Relaxed structures from a DFT study of these cases:
- (cyclopentadienyl)tris(dimethylamido)hafnium adsorbed on a full inhibitor layer of butanethiol (bound by BuSH → C4H9* + S* + ½ H2; 2.7 per nm²), less one molecule per cell, on bare W(110)
- the reaction [S]* + HfCp(NMe2)3 → NMe2* + [S]Hf(C5H5)(NMe2)2* (HfCp(NMe2)3 = (cyclopentadienyl)tris(dimethylamido)hafnium) at a full inhibitor layer of butanethiol (bound by BuSH → C4H9* + S* + ½ H2; 2.7 per nm²) on bare W(110)
- the reaction HfCp(NMe2)3 → Hf(C5H5)(NMe2)2* + NMe2* (HfCp(NMe2)3 = (cyclopentadienyl)tris(dimethylamido)hafnium) at a full inhibitor layer of butanethiol (bound by BuSH → C4H9* + S* + ½ H2; 2.7 per nm²) on bare W(110)
- the reaction HfCp(NMe2)3 → C11H22HfN3* + H* (by C-H scission; HfCp(NMe2)3 = (cyclopentadienyl)tris(dimethylamido)hafnium) at a full inhibitor layer of butanethiol (bound by BuSH → C4H9* + S* + ½ H2; 2.7 per nm²), less one molecule per cell, on bare W(110)
- (cyclopentadienyl)tris(dimethylamido)hafnium adsorbed on a full inhibitor layer of butanethiol (bound by BuSH → C4H9* + S* + ½ H2; 2.7 per nm²) on bare W(110)
- the reaction HfCp(NMe2)3 → C11H22HfN3* + H* (by C-H scission; HfCp(NMe2)3 = (cyclopentadienyl)tris(dimethylamido)hafnium) at a full inhibitor layer of butanethiol (bound by BuSH → C4H9* + S* + ½ H2; 2.7 per nm²) on bare W(110)

They can include metastable forms and reference structures, such as a clean host or a free molecule. Learned potentials proposed many of the starting structures, and made any amorphous part.

A slab (C18H42NS3W84), relaxed in r2SCAN+rVV10 with the first 42 atoms held:
148
Lattice="12.9382 0 0 -5.9863 11.47 0 0 0 30" pbc="T T F"
W 3.862 0.273 6
W 11.586 0.819 6
W 6.373 1.365 6
W 1.159 1.912 6
W 8.883 2.458 6
W 3.669 3.004 6
W -1.545 3.55 6
W 6.179 4.096 6
W 0.965 4.643 6
W 8.69 5.189 6
W 3.476 5.735 6
W -1.738 6.281 6
W 5.986 6.827 6
W 0.772 7.374 6
W 8.497 7.92 6
W 3.283 8.466 6
W -1.931 9.012 6
W 5.793 9.558 6
W 0.579 10.104 6
W -4.635 10.651 6
W 3.09 11.197 6
W 0 0 8.235
W 7.724 0.546 8.235
W 2.51 1.092 8.235
W 10.235 1.639 8.235
W 5.021 2.185 8.235
W -0.193 2.731 8.235
W 7.531 3.277 8.235
W 2.317 3.823 8.235
W 10.042 4.37 8.235
W 4.828 4.916 8.235
W -0.386 5.462 8.235
W 7.338 6.008 8.235
W 2.124 6.554 8.235
W -3.09 7.101 8.235
W 4.635 7.647 8.235
W -0.579 8.193 8.235
W 7.145 8.739 8.235
W 1.931 9.285 8.235
W -3.283 9.832 8.235
W 4.441 10.378 8.235
W -0.772 10.924 8.235
W -1.539 3.536 10.419
W 0.59 10.112 10.432
W 3.878 0.25 10.475
W 11.581 0.818 10.475
W 6.37 1.349 10.459
W 1.169 1.902 10.464
W 8.875 2.454 10.48
W 3.678 3.002 10.474
W 6.173 4.093 10.496
W 0.97 4.637 10.458
W 8.685 5.2 10.468
W 3.48 5.75 10.472
W -1.744 6.286 10.493
W 5.972 6.841 10.454
W 0.776 7.371 10.481
W 8.496 7.935 10.502
W 3.285 8.462 10.468
W -1.939 9.011 10.509
W 5.791 9.551 10.468
W -4.632 10.637 10.5
W 3.091 11.197 10.467
W 7.729 0.51 12.636
W 2.502 1.107 12.612
W -0.25 2.766 12.639
W 7.545 3.282 12.641
W 2.324 3.873 12.596
W 10.074 4.296 12.597
W -0.418 5.441 12.643
W 7.294 6.061 12.636
W -0.549 8.236 12.644
W 1.921 9.24 12.613
W 4.44 10.425 12.629
W 6.926 11.464 12.596
W 10.23 1.63 12.717
W 5.017 2.233 12.701
W 4.849 4.871 12.687
W 2.135 6.546 12.705
W -3.086 7.067 12.708
W 4.646 7.679 12.66
W 7.15 8.719 12.728
W -0.797 10.938 12.699
W -3.318 9.86 12.835
C 9.401 0.402 14.43
S 1.435 2.418 14.356
S 8.562 4.934 14.35
S -1.314 6.843 14.422
C 2.87 7.88 14.383
N -4.784 9.361 14.529
H 10.519 2.347 14.575
H 1.784 5.924 14.618
H 2.44 8.903 14.632
H 8.302 0.26 14.675
C 4.953 3.305 14.674
H 4.956 4.45 14.728
H 3.946 7.97 14.716
C -1.767 10.825 14.721
H -5.77 11.298 14.694
H 3.89 10.91 14.765
H -2.755 10.318 14.882
H 3.978 0.395 14.991
H 3.975 3.063 15.108
H -3.914 7.513 15.132
C 9.942 1.574 15.228
H 7.037 3.001 15.238
C 2.156 6.841 15.229
C -5.35 10.469 15.297
H 9.111 2.186 15.587
H 1.218 7.255 15.607
C 8.526 8.375 15.562
H 0.184 10.642 15.634
C 6.034 2.863 15.665
H -0.761 9.176 15.713
H 5.936 1.779 15.81
C -0.832 10.264 15.807
H 11.753 0.693 15.941
H 3.923 5.845 15.921
H 6.761 10.109 15.922
H -4.597 10.955 15.934
H 7.634 8.022 16.094
H -0.981 3.172 16.249
C 10.924 1.272 16.349
C 2.992 6.233 16.346
H -3.728 8.835 16.289
H 2.007 4.307 16.427
H 6.111 4.65 16.85
C 11.447 2.55 16.991
C 5.977 3.573 17.013
H 3.274 7.043 17.029
H 10.421 0.64 17.09
C 2.247 5.139 17.094
C -1.259 10.644 17.223
H 4.652 0.266 17.296
H 10.63 3.14 17.415
H 4.976 3.445 17.443
H -2.267 10.257 17.418
H 1.306 5.516 17.506
H 8.038 3.222 17.569
H -0.781 2.332 17.789
H 2.843 4.748 17.92
C 7.037 3.056 17.976
H 6.92 1.981 18.144
H 0.718 10.506 18.098
H -0.231 9.026 18.236
C -0.29 10.117 18.272
H 6.986 3.552 18.946
H -0.586 10.405 19.283

A molecule (C9H17HfN2S, net moment 1 μB), relaxed in r2SCAN+rVV10:
30
C9H17HfN2S
S 0.018 0.42 -2.882
Hf -0.075 -0.252 -0.633
C -0.854 -2.561 -1.221
C -0.12 -2.707 -0.019
C -0.818 -2.03 1.005
C -1.993 -1.47 0.438
C -2.017 -1.804 -0.933
H -0.58 -2.951 -2.189
H 0.822 -3.223 0.086
H -0.516 -1.945 2.038
H -2.736 -0.893 0.968
H -2.765 -1.509 -1.653
C 2.681 0.868 -0.361
N 1.776 -0.128 0.203
C 2.46 -0.88 1.233
H 2.19 1.445 -1.147
H 3.031 1.564 0.415
H 3.567 0.393 -0.803
H 2.818 -0.217 2.034
H 1.806 -1.623 1.685
H 3.343 -1.399 0.831
C -0.306 2.636 0.624
N -0.957 1.563 -0.092
C -2.316 1.905 -0.448
H 0.714 2.361 0.888
H -0.283 3.551 0.019
H -0.854 2.872 1.547
H -2.782 1.103 -1.02
H -2.338 2.812 -1.065
H -2.917 2.101 0.451

A slab (C23H50HfN3S3W84), relaxed in r2SCAN+rVV10 with the first 42 atoms held:
164
Lattice="12.9382 0 0 -5.9863 11.47 0 0 0 27.5" pbc="T T F"
W 3.862 0.273 6
W 11.586 0.819 6
W 6.373 1.365 6
W 1.159 1.912 6
W 8.883 2.458 6
W 3.669 3.004 6
W -1.545 3.55 6
W 6.179 4.096 6
W 0.965 4.643 6
W 8.69 5.189 6
W 3.476 5.735 6
W -1.738 6.281 6
W 5.986 6.827 6
W 0.772 7.374 6
W 8.497 7.92 6
W 3.283 8.466 6
W -1.931 9.012 6
W 5.793 9.558 6
W 0.579 10.104 6
W -4.635 10.651 6
W 3.09 11.197 6
W 0 0 8.235
W 7.724 0.546 8.235
W 2.51 1.092 8.235
W 10.235 1.639 8.235
W 5.021 2.185 8.235
W -0.193 2.731 8.235
W 7.531 3.277 8.235
W 2.317 3.823 8.235
W 10.042 4.37 8.235
W 4.828 4.916 8.235
W -0.386 5.462 8.235
W 7.338 6.008 8.235
W 2.124 6.554 8.235
W -3.09 7.101 8.235
W 4.635 7.647 8.235
W -0.579 8.193 8.235
W 7.145 8.739 8.235
W 1.931 9.285 8.235
W -3.283 9.832 8.235
W 4.441 10.378 8.235
W -0.772 10.924 8.235
W 3.883 0.26 10.444
W -1.544 3.549 10.406
W 5.956 6.825 10.443
W 0.58 10.116 10.448
W 11.595 0.82 10.476
W 6.392 1.38 10.466
W 1.168 1.897 10.462
W 8.879 2.459 10.485
W 3.677 3.013 10.49
W 6.176 4.093 10.51
W 0.976 4.632 10.467
W 8.676 5.2 10.475
W 3.467 5.734 10.49
W -1.75 6.283 10.501
W 0.771 7.37 10.487
W 8.489 7.927 10.485
W 3.28 8.47 10.471
W -1.951 8.991 10.488
W 5.805 9.567 10.475
W -4.628 10.656 10.497
W 3.097 11.202 10.48
W 7.781 0.505 12.643
W 2.6 1.095 12.597
W -0.255 2.785 12.587
W 2.299 3.843 12.645
W 10.075 4.29 12.587
W 7.274 6.066 12.616
W 7.126 8.71 12.626
W 1.921 9.223 12.641
W 4.482 10.436 12.639
W -0.738 10.91 12.568
W 0.062 0.028 12.735
W 10.248 1.64 12.704
W 5.044 2.161 12.683
W 7.525 3.316 12.723
W -0.409 5.467 12.675
W 2.125 6.547 12.674
W 4.617 7.685 12.657
W -0.568 8.248 12.657
W -3.308 9.817 12.742
W 4.803 4.899 12.763
W -3.119 7.06 12.761
S 1.121 1.89 14.322
S 8.671 5.128 14.341
C 9.475 0.352 14.4
C 2.838 7.887 14.389
C -5.001 9.928 14.399
S -1.314 6.874 14.452
C 5.809 3.29 14.618
H 2.526 8.975 14.578
H -2.726 10.055 14.641
H 8.385 0.209 14.671
H 10.662 2.235 14.655
H 3.946 7.944 14.66
H 3.953 10.83 14.694
H 7.263 10.798 14.681
H 6.916 3.281 14.824
H 7.347 9.051 14.781
C 5.024 2.114 15.076
C 5.014 4.489 15.064
H 5.444 1.13 15.214
H 1.99 6.049 15.234
C -3.728 10.072 15.227
C 10.087 1.45 15.266
H 5.488 5.438 15.301
C 2.132 7.108 15.512
H 1.122 7.515 15.603
H -3.696 11.085 15.643
H 9.298 2.058 15.718
H 11.856 0.383 15.791
C 3.862 2.598 15.772
C 3.846 3.98 15.769
H -3.57 8.037 15.888
H 7.388 1.17 16.175
H 3.087 1.962 16.172
H 3.066 4.592 16.193
C 11.084 0.963 16.307
C -3.541 9.038 16.33
H -0.756 2.826 16.41
H -1.382 9.156 16.387
H 7.682 6.445 16.577
H 3.814 6.692 16.805
C 2.841 7.193 16.861
H 0.746 11.191 16.949
H 10.57 0.269 16.984
H -4.389 9.115 17.02
C 7.201 0.7 17.145
C 11.722 2.103 17.088
H 9.34 4.566 17.116
H 3.052 8.247 17.079
C -2.228 9.249 17.073
Hf 5.701 3.35 17.326
H 6.072 6.327 17.312
C 7.123 6.047 17.435
H -2.191 10.244 17.527
H 8.182 0.509 17.607
N 7.27 4.61 17.567
H 10.981 2.634 17.689
H -0.44 1.734 17.761
H 1.743 5.55 17.759
C 8.633 4.246 17.896
H -2.098 8.51 17.865
N 6.375 1.545 17.979
H 8.718 3.164 18.014
C 1.994 6.592 17.973
H 1.051 7.136 18.073
H 7.488 6.561 18.338
H 2.99 2.637 18.401
H 8.95 4.714 18.841
N 4.596 3.9 18.931
H 2.508 6.622 18.935
C 3.316 3.281 19.221
H -0.313 11.42 19.177
C 6.159 0.933 19.274
H 2.533 4.032 19.391
H 7.111 0.769 19.801
H 5.962 5.231 19.805
H 5.532 1.567 19.9
C 4.996 4.777 20.015
H 3.37 2.659 20.128
H 4.258 5.577 20.176
H 5.077 4.222 20.961

A slab (C23H50HfN3S3W84), relaxed in r2SCAN+rVV10 with the first 42 atoms held:
164
Lattice="12.9382 0 0 -5.9863 11.47 0 0 0 27.5" pbc="T T F"
W 3.862 0.273 6
W 11.586 0.819 6
W 6.373 1.365 6
W 1.159 1.912 6
W 8.883 2.458 6
W 3.669 3.004 6
W -1.545 3.55 6
W 6.179 4.096 6
W 0.965 4.643 6
W 8.69 5.189 6
W 3.476 5.735 6
W -1.738 6.281 6
W 5.986 6.827 6
W 0.772 7.374 6
W 8.497 7.92 6
W 3.283 8.466 6
W -1.931 9.012 6
W 5.793 9.558 6
W 0.579 10.104 6
W -4.635 10.651 6
W 3.09 11.197 6
W 0 0 8.235
W 7.724 0.546 8.235
W 2.51 1.092 8.235
W 10.235 1.639 8.235
W 5.021 2.185 8.235
W -0.193 2.731 8.235
W 7.531 3.277 8.235
W 2.317 3.823 8.235
W 10.042 4.37 8.235
W 4.828 4.916 8.235
W -0.386 5.462 8.235
W 7.338 6.008 8.235
W 2.124 6.554 8.235
W -3.09 7.101 8.235
W 4.635 7.647 8.235
W -0.579 8.193 8.235
W 7.145 8.739 8.235
W 1.931 9.285 8.235
W -3.283 9.832 8.235
W 4.441 10.378 8.235
W -0.772 10.924 8.235
W 3.884 0.259 10.443
W -1.543 3.549 10.405
W 5.958 6.822 10.436
W 0.581 10.114 10.45
W 11.595 0.821 10.476
W 6.391 1.378 10.463
W 1.167 1.897 10.46
W 8.878 2.46 10.483
W 3.675 3.014 10.491
W 6.175 4.093 10.509
W 0.979 4.636 10.473
W 8.677 5.201 10.473
W 3.468 5.737 10.494
W -1.748 6.285 10.503
W 0.774 7.37 10.494
W 8.49 7.927 10.484
W 3.277 8.466 10.47
W -1.95 8.989 10.491
W 5.804 9.569 10.473
W -4.628 10.656 10.497
W 3.097 11.203 10.48
W 7.781 0.51 12.642
W 2.6 1.091 12.596
W -0.256 2.787 12.585
W 2.302 3.824 12.639
W 10.071 4.292 12.584
W 7.266 6.068 12.615
W 4.625 7.691 12.646
W 7.126 8.712 12.623
W 1.918 9.225 12.641
W 4.48 10.446 12.635
W -0.736 10.907 12.57
W 0.061 0.029 12.734
W 10.246 1.645 12.704
W 5.052 2.15 12.679
W 7.526 3.317 12.717
W -0.418 5.466 12.672
W 2.137 6.543 12.716
W -0.568 8.248 12.664
W -3.308 9.818 12.744
W 4.8 4.889 12.767
W -3.127 7.058 12.756
S 1.116 1.888 14.32
S 8.666 5.127 14.339
C 9.465 0.367 14.405
S -1.336 6.874 14.448
C 2.952 7.91 14.351
C -5.011 9.928 14.399
H 10.66 2.251 14.637
C 5.783 3.292 14.624
H 4.05 8.059 14.625
H 2.518 8.941 14.6
H -2.736 10.045 14.649
H 8.374 0.228 14.679
H 3.945 10.85 14.704
H 7.253 10.798 14.681
H 6.883 3.355 14.833
H 1.731 6.117 14.832
H 7.336 9.051 14.78
C 5.068 2.066 15.062
C 4.901 4.439 15.052
H 5.556 1.116 15.219
C -3.74 10.067 15.231
C 10.076 1.476 15.256
H 5.319 5.409 15.318
C 2.354 6.919 15.342
H -3.706 11.079 15.648
H 9.289 2.097 15.691
C 3.868 2.47 15.738
C 3.753 3.844 15.738
H 11.85 0.432 15.819
H 3.17 6.367 15.81
H -3.592 8.031 15.895
H 0.674 8.12 15.904
H 3.132 1.782 16.127
H 2.903 4.388 16.122
C 11.066 1.014 16.315
H 7.448 1.292 16.315
C -3.565 9.032 16.336
H -0.774 2.878 16.39
C 1.466 7.555 16.404
H -1.408 9.158 16.412
H 7.491 6.522 16.468
H 0.273 5.792 16.793
H 10.55 0.33 17
H 2.072 8.279 16.964
H -4.42 9.111 17.017
H 0.799 11.291 17.043
C 11.68 2.179 17.078
H 9.206 4.743 17.146
C -2.261 9.243 17.091
H 5.883 6.4 17.209
C 7.21 0.814 17.27
Hf 5.61 3.401 17.321
C 6.942 6.154 17.345
C 0.873 6.519 17.346
H 10.919 2.732 17.633
N 7.126 4.729 17.551
H -2.229 10.235 17.553
H 8.163 0.653 17.797
H -0.505 1.834 17.79
C 8.495 4.423 17.921
H 1.663 5.978 17.876
H -2.134 8.499 17.88
N 6.304 1.633 18.047
H 8.614 3.348 18.075
H 0.227 6.983 18.093
H 7.291 6.723 18.221
H 2.968 2.531 18.349
N 4.406 3.997 18.834
H 8.774 4.931 18.857
H 2.289 4.03 19
C 3.137 3.333 19.071
H 5.546 0.019 19.184
C 6.004 1.01 19.32
H 5.598 5.515 19.65
C 4.634 5.037 19.816
H 3.849 5.808 19.776
H 6.916 0.863 19.917
H 5.32 1.631 19.898
H 3.106 2.883 20.074
H 4.628 4.626 20.836

A slab (C12H27S3W84), relaxed in r2SCAN+rVV10 with the first 42 atoms held:
126
Lattice="12.9382 0 0 -5.9863 11.47 0 0 0 25" pbc="T T F"
W 3.862 0.273 6
W 11.586 0.819 6
W 6.373 1.365 6
W 1.159 1.912 6
W 8.883 2.458 6
W 3.669 3.004 6
W -1.545 3.55 6
W 6.179 4.096 6
W 0.965 4.643 6
W 8.69 5.189 6
W 3.476 5.735 6
W -1.738 6.281 6
W 5.986 6.827 6
W 0.772 7.374 6
W 8.497 7.92 6
W 3.283 8.466 6
W -1.931 9.012 6
W 5.793 9.558 6
W 0.579 10.104 6
W -4.635 10.651 6
W 3.09 11.197 6
W 0 0 8.235
W 7.724 0.546 8.235
W 2.51 1.092 8.235
W 10.235 1.639 8.235
W 5.021 2.185 8.235
W -0.193 2.731 8.235
W 7.531 3.277 8.235
W 2.317 3.823 8.235
W 10.042 4.37 8.235
W 4.828 4.916 8.235
W -0.386 5.462 8.235
W 7.338 6.008 8.235
W 2.124 6.554 8.235
W -3.09 7.101 8.235
W 4.635 7.647 8.235
W -0.579 8.193 8.235
W 7.145 8.739 8.235
W 1.931 9.285 8.235
W -3.283 9.832 8.235
W 4.441 10.378 8.235
W -0.772 10.924 8.235
W 3.879 0.247 10.448
W -1.546 3.546 10.416
W 5.972 6.84 10.431
W 11.591 0.824 10.48
W 6.379 1.373 10.464
W 1.166 1.9 10.472
W 8.876 2.456 10.486
W 3.67 2.995 10.475
W 6.179 4.106 10.484
W 0.974 4.633 10.47
W 8.681 5.203 10.482
W 3.471 5.732 10.485
W -1.747 6.281 10.5
W 0.774 7.366 10.493
W 8.487 7.926 10.483
W 3.275 8.465 10.475
W -1.947 8.99 10.49
W 5.801 9.571 10.474
W 0.581 10.112 10.463
W -4.631 10.66 10.498
W 3.096 11.202 10.483
W 2.616 1.084 12.619
W 5.065 2.189 12.622
W -0.244 2.776 12.607
W 10.058 4.3 12.609
W 4.807 4.879 12.615
W 4.629 7.677 12.646
W 7.124 8.716 12.628
W 4.464 10.437 12.635
W -0.746 10.926 12.589
W 0.058 0.025 12.722
W 7.762 0.528 12.67
W 10.241 1.637 12.712
W 7.511 3.29 12.685
W 2.338 3.809 12.66
W -0.42 5.454 12.658
W 7.268 6.056 12.652
W 2.136 6.526 12.726
W -3.134 7.082 12.731
W -0.571 8.242 12.664
W 1.916 9.218 12.652
W -3.309 9.819 12.745
S 1.272 2.088 14.349
C 9.443 0.364 14.411
S 8.52 4.899 14.369
S -1.383 6.852 14.425
C 2.966 7.816 14.387
C -5.025 9.96 14.397
H 10.565 2.297 14.626
H 8.355 0.214 14.691
H 1.719 5.971 14.665
H 4.057 7.951 14.668
H 2.507 8.813 14.679
H -2.754 9.964 14.672
H 7.262 10.841 14.695
H 3.936 10.857 14.717
H 7.299 9.09 14.761
C -3.756 10.036 15.246
C 10.016 1.497 15.251
C 2.371 6.721 15.261
H 3.171 6.082 15.639
H 9.196 2.083 15.675
H -3.671 11.039 15.674
H 11.834 0.534 15.829
H -3.748 7.98 15.863
H 0.697 7.86 15.957
C 11.03 1.099 16.312
H -0.857 2.989 16.319
C -3.66 8.966 16.329
C 1.466 7.21 16.384
H 0.224 5.441 16.481
H -1.5 8.976 16.453
H 10.543 0.419 17.021
C 11.6 2.313 17.031
H -4.522 9.083 16.996
C 0.829 6.06 17.148
H 2.072 7.829 17.056
C -2.363 9.073 17.116
H 10.811 2.872 17.541
H 1.589 5.42 17.603
H -2.29 10.036 17.626
H -0.593 2.024 17.772
H 0.177 6.427 17.942
H -2.295 8.285 17.868

A slab (C12H27S3W84), relaxed in r2SCAN+rVV10 with the first 42 atoms held:
126
Lattice="12.9382 0 0 -5.9863 11.47 0 0 0 25" pbc="T T F"
W 3.862 0.273 6
W 11.586 0.819 6
W 6.373 1.365 6
W 1.159 1.912 6
W 8.883 2.458 6
W 3.669 3.004 6
W -1.545 3.55 6
W 6.179 4.096 6
W 0.965 4.643 6
W 8.69 5.189 6
W 3.476 5.735 6
W -1.738 6.281 6
W 5.986 6.827 6
W 0.772 7.374 6
W 8.497 7.92 6
W 3.283 8.466 6
W -1.931 9.012 6
W 5.793 9.558 6
W 0.579 10.104 6
W -4.635 10.651 6
W 3.09 11.197 6
W 0 0 8.235
W 7.724 0.546 8.235
W 2.51 1.092 8.235
W 10.235 1.639 8.235
W 5.021 2.185 8.235
W -0.193 2.731 8.235
W 7.531 3.277 8.235
W 2.317 3.823 8.235
W 10.042 4.37 8.235
W 4.828 4.916 8.235
W -0.386 5.462 8.235
W 7.338 6.008 8.235
W 2.124 6.554 8.235
W -3.09 7.101 8.235
W 4.635 7.647 8.235
W -0.579 8.193 8.235
W 7.145 8.739 8.235
W 1.931 9.285 8.235
W -3.283 9.832 8.235
W 4.441 10.378 8.235
W -0.772 10.924 8.235
W 3.879 0.247 10.448
W -1.546 3.546 10.415
W 5.97 6.84 10.435
W 11.59 0.823 10.479
W 6.379 1.375 10.464
W 1.166 1.899 10.471
W 8.875 2.457 10.486
W 3.671 2.995 10.477
W 6.179 4.107 10.485
W 0.975 4.633 10.471
W 8.68 5.203 10.483
W 3.472 5.731 10.486
W -1.748 6.281 10.502
W 0.774 7.368 10.49
W 8.487 7.925 10.486
W 3.277 8.464 10.475
W -1.947 8.99 10.49
W 5.801 9.57 10.474
W 0.58 10.114 10.458
W -4.631 10.659 10.497
W 3.096 11.203 10.482
W 2.617 1.084 12.617
W 5.065 2.192 12.623
W -0.246 2.777 12.603
W 10.058 4.299 12.607
W 4.805 4.881 12.62
W 4.627 7.678 12.649
W 7.124 8.715 12.631
W 1.916 9.223 12.642
W 4.466 10.437 12.636
W -0.746 10.927 12.587
W 0.058 0.022 12.72
W 7.761 0.531 12.67
W 10.24 1.637 12.712
W 7.511 3.29 12.686
W 2.337 3.806 12.661
W -0.424 5.452 12.657
W 7.27 6.056 12.653
W 2.133 6.525 12.728
W -3.127 7.08 12.741
W -0.568 8.243 12.661
W -3.309 9.816 12.745
S 1.264 2.075 14.343
C 9.445 0.364 14.413
S 8.528 4.906 14.37
S -1.35 6.855 14.437
C 2.903 7.847 14.388
C -5.023 9.961 14.397
H 10.565 2.301 14.621
H 1.775 5.896 14.589
H 8.357 0.215 14.692
H 3.985 7.948 14.701
H 2.458 8.858 14.657
H -2.752 9.968 14.67
H 7.263 10.841 14.694
H 3.937 10.857 14.718
H 7.301 9.093 14.765
C 10.021 1.499 15.25
C 2.238 6.768 15.221
C -3.754 10.04 15.245
H 9.202 2.084 15.677
H 4.051 5.719 15.652
H 1.343 7.164 15.707
H -3.669 11.045 15.669
H 11.845 0.542 15.817
H -3.737 7.987 15.871
H 2.213 4.11 16.142
C 3.16 6.053 16.198
C 11.041 1.103 16.305
H -0.857 3.001 16.312
C -3.654 8.976 16.332
H -1.494 8.995 16.46
C 2.486 4.872 16.877
H 3.498 6.786 16.941
H 10.561 0.419 17.015
C 11.61 2.318 17.024
H -4.517 9.093 16.997
C -2.359 9.093 17.121
H 1.573 5.18 17.394
H 10.822 2.868 17.544
H 3.149 4.407 17.608
H -2.291 10.06 17.624
H -0.574 2.029 17.757
H -2.288 8.311 17.878

A slab (C23H50HfN3S3W84), relaxed in r2SCAN+rVV10 with the first 42 atoms held:
164
Lattice="12.9382 0 0 -5.9863 11.47 0 0 0 27.5" pbc="T T F"
W 3.862 0.273 6
W 11.586 0.819 6
W 6.373 1.365 6
W 1.159 1.912 6
W 8.883 2.458 6
W 3.669 3.004 6
W -1.545 3.55 6
W 6.179 4.096 6
W 0.965 4.643 6
W 8.69 5.189 6
W 3.476 5.735 6
W -1.738 6.281 6
W 5.986 6.827 6
W 0.772 7.374 6
W 8.497 7.92 6
W 3.283 8.466 6
W -1.931 9.012 6
W 5.793 9.558 6
W 0.579 10.104 6
W -4.635 10.651 6
W 3.09 11.197 6
W 0 0 8.235
W 7.724 0.546 8.235
W 2.51 1.092 8.235
W 10.235 1.639 8.235
W 5.021 2.185 8.235
W -0.193 2.731 8.235
W 7.531 3.277 8.235
W 2.317 3.823 8.235
W 10.042 4.37 8.235
W 4.828 4.916 8.235
W -0.386 5.462 8.235
W 7.338 6.008 8.235
W 2.124 6.554 8.235
W -3.09 7.101 8.235
W 4.635 7.647 8.235
W -0.579 8.193 8.235
W 7.145 8.739 8.235
W 1.931 9.285 8.235
W -3.283 9.832 8.235
W 4.441 10.378 8.235
W -0.772 10.924 8.235
W 3.882 0.253 10.433
W -1.543 3.551 10.409
W 5.958 6.829 10.437
W 11.597 0.82 10.48
W 6.399 1.388 10.488
W 1.167 1.9 10.458
W 8.892 2.45 10.48
W 3.674 3.01 10.484
W 6.174 4.098 10.505
W 0.973 4.631 10.466
W 8.671 5.187 10.486
W 3.461 5.738 10.48
W -1.75 6.28 10.503
W 0.77 7.37 10.488
W 8.491 7.927 10.483
W 3.281 8.473 10.468
W -1.95 8.989 10.487
W 5.807 9.568 10.468
W 0.585 10.115 10.451
W -4.629 10.655 10.49
W 3.093 11.198 10.483
W 2.589 1.093 12.592
W -0.252 2.781 12.598
W 2.299 3.842 12.648
W 10.07 4.288 12.593
W 7.296 6.087 12.61
W 4.62 7.689 12.644
W 7.129 8.719 12.628
W 1.913 9.223 12.645
W 4.483 10.426 12.623
W -0.74 10.907 12.566
W 0.065 0.028 12.725
W 7.756 0.515 12.711
W 10.271 1.639 12.69
W 4.984 2.139 12.654
W 4.821 4.891 12.705
W -0.401 5.462 12.678
W 2.13 6.538 12.666
W -0.57 8.243 12.656
W -3.31 9.822 12.731
W 7.464 3.327 12.848
W -3.118 7.057 12.76
H 7.75 1.898 13.972
S 1.217 2.005 14.333
S 8.666 5.129 14.348
C 9.556 0.248 14.391
C 5.905 3.404 14.432
C 2.839 7.854 14.389
C -4.997 9.948 14.401
S -1.308 6.868 14.452
H 3.953 7.941 14.64
H 2.505 8.935 14.585
H -2.718 10.089 14.617
H 8.478 0.051 14.672
H 10.564 2.228 14.703
H 4.075 10.748 14.686
H 7.272 10.823 14.678
H 7.353 9.077 14.796
H 5.601 1.239 15.019
C 5.208 2.246 15.028
C 5.193 4.559 15.036
H 5.601 5.565 15.081
C -3.714 10.101 15.216
C 10.088 1.37 15.286
H 2.198 5.991 15.34
C 2.19 7.071 15.547
H 1.137 7.36 15.589
H -3.679 11.116 15.626
H 11.948 0.424 15.728
H 9.245 1.864 15.784
C 4.149 2.69 15.879
C 4.144 4.076 15.898
H -3.534 8.069 15.88
H 6.744 0.15 16.106
C 11.147 0.923 16.282
C -3.503 9.071 16.318
H -1.343 9.219 16.34
H 3.464 2.048 16.415
H -0.834 2.859 16.429
H 7.434 6.862 16.354
H 3.474 4.695 16.474
H 10.707 0.168 16.945
H 9.529 5.575 16.934
H 3.885 6.996 16.883
C 2.845 7.344 16.899
H -4.34 9.144 17.021
C -2.181 9.29 17.04
H 2.247 11.344 17.012
C 7.215 0.29 17.08
C 11.723 2.076 17.09
Hf 6.271 3.433 17.066
H 2.892 8.43 17.051
H 5.953 6.376 17.202
C 7.047 6.352 17.249
N 7.537 4.993 17.352
N 7.24 1.678 17.48
H -2.149 10.278 17.509
H 9.344 3.954 17.598
H -0.391 1.741 17.722
H 10.966 2.522 17.738
C 8.954 4.971 17.651
H -2.028 8.541 17.819
H 0.686 11.14 17.811
H 2.043 5.608 17.937
C 2.082 6.696 18.046
H 7.339 6.948 18.127
H 1.051 7.055 18.071
H 4.424 1.717 18.589
H 8.973 1.477 18.686
H 9.155 5.367 18.659
C 7.922 1.795 18.765
N 5.26 3.634 18.829
H 2.542 6.917 19.011
H 7.916 2.825 19.133
H 3.264 2.951 19.123
C 4.31 2.61 19.21
H 7.439 1.172 19.533
H 6.009 5.465 19.519
C 5.253 4.724 19.776
H 4.275 5.23 19.817
H 4.463 2.298 20.254
H 5.465 4.365 20.795
